Relaxed crystal structures

MoAs4 (C2/c), relaxed in r2SCAN:
{"group": "C2/c", "cell": {"a": 5.749, "b": 11.87, "c": 6.181, "beta": 110.25}, "sites": [["Mo", "4e", 0, 0.9441, 0.25], ["As", "8f", 0.2289, 0.4106, 0.8256], ["As", "8f", 0.2752, 0.7832, 0.1929]]}

MoP4 (C2/m), relaxed in r2SCAN:
{"group": "C2/m", "cell": {"a": 10.064, "b": 3.295, "c": 5.204, "beta": 108.73}, "sites": [["Mo", "2a", 0, 0, 0], ["P", "4i", 0.5652, 0, 0.7159], ["P", "4i", 0.2278, 0, 0.343]]}

MoP8 (C2/m), relaxed in r2SCAN:
{"group": "C2/m", "cell": {"a": 16.529, "b": 3.263, "c": 6.102, "beta": 98.39}, "sites": [["Mo", "2a", 0, 0, 0], ["P", "4i", 0.5982, 0, 0.8978], ["P", "4i", 0.6294, 0, 0.5505], ["P", "4i", 0.051, 0, 0.3918], ["P", "4i", 0.7233, 0, 0.0921]]}

MoAs3 (P21/m), relaxed in r2SCAN:
{"group": "P2_1/m", "cell": {"a": 5.537, "b": 3.59, "c": 8.168, "beta": 105.85}, "sites": [["Mo", "2e", 0.0307, 0.25, 0.156], ["As", "2e", 0.6776, 0.25, 0.8896], ["As", "2e", 0.2263, 0.25, 0.7337], ["As", "2e", 0.3354, 0.25, 0.4589]]}

MoP6 (Cmmm), relaxed in r2SCAN:
{"group": "Cmmm", "cell": {"a": 13.469, "b": 10.484, "c": 3.383}, "sites": [["Mo", "4g", 0.117, 0, 0], ["P", "4j", 0, 0.1106, 0.5], ["P", "4h", 0.2552, 0, 0.5], ["P", "8p", 0.1685, 0.2286, 0], ["P", "8q", 0.3772, 0.1451, 0.5]]}

MoP5 (P21/m), relaxed in r2SCAN:
{"group": "P2_1/m", "cell": {"a": 6.152, "b": 3.357, "c": 10.365, "beta": 91.89}, "sites": [["Mo", "2e", 0.8938, 0.25, 0.1017], ["P", "2e", 0.2586, 0.25, 0.0409], ["P", "2e", 0.5167, 0.25, 0.1926], ["P", "2e", 0.0381, 0.75, 0.2616], ["P", "2e", 0.3975, 0.75, 0.316], ["P", "2e", 0.9007, 0.75, 0.4555]]}

MoP3 (P21/m), no spin, relaxed in r2SCAN:
{"group": "P2_1/m", "cell": {"a": 5.2, "b": 3.406, "c": 7.808, "beta": 107.29}, "sites": [["Mo", "2e", 0.0043, 0.25, 0.1677], ["P", "2e", 0.6914, 0.25, 0.8786], ["P", "2e", 0.2655, 0.25, 0.7324], ["P", "2e", 0.3442, 0.25, 0.4702]]}

MoP6 (Cmmm), relaxed in r2SCAN:
{"group": "Cmmm", "cell": {"a": 14.198, "b": 10.967, "c": 3.247}, "sites": [["Mo", "4g", 0.1598, 0, 0], ["P", "8q", 0.0798, 0.1276, 0.5], ["P", "8q", 0.1155, 0.3318, 0.5], ["P", "8p", 0.2801, 0.1556, 0]]}

MoP6 (P2/m), relaxed in PBE:
{"group": "P2/m", "cell": {"a": 5.834, "b": 3.316, "c": 6.381, "beta": 108.45}, "sites": [["Mo", "1a", 0, 0, 0], ["P", "2n", 0.2877, 0.5, 0.9367], ["P", "2n", 0.356, 0.5, 0.6112], ["P", "2m", 0.1367, 0, 0.4063]]}

MoAs2P6 (C2/m), relaxed in r2SCAN:
{"group": "C2/m", "cell": {"a": 17.173, "b": 3.329, "c": 6.085, "beta": 99.35}, "sites": [["Mo", "2a", 0, 0, 0], ["P", "4i", 0.5946, 0, 0.9048], ["P", "4i", 0.6232, 0, 0.5574], ["P", "4i", 0.0487, 0, 0.3934], ["As", "4i", 0.7233, 0, 0.1137]]}

MoAs2P2 (C2/c), relaxed in r2SCAN:
{"group": "C2/c", "cell": {"a": 5.523, "b": 11.586, "c": 6.026, "beta": 110.97}, "sites": [["Mo", "4e", 0, 0.9476, 0.25], ["P", "8f", 0.219, 0.4133, 0.8211], ["As", "8f", 0.2708, 0.7779, 0.1967]]}
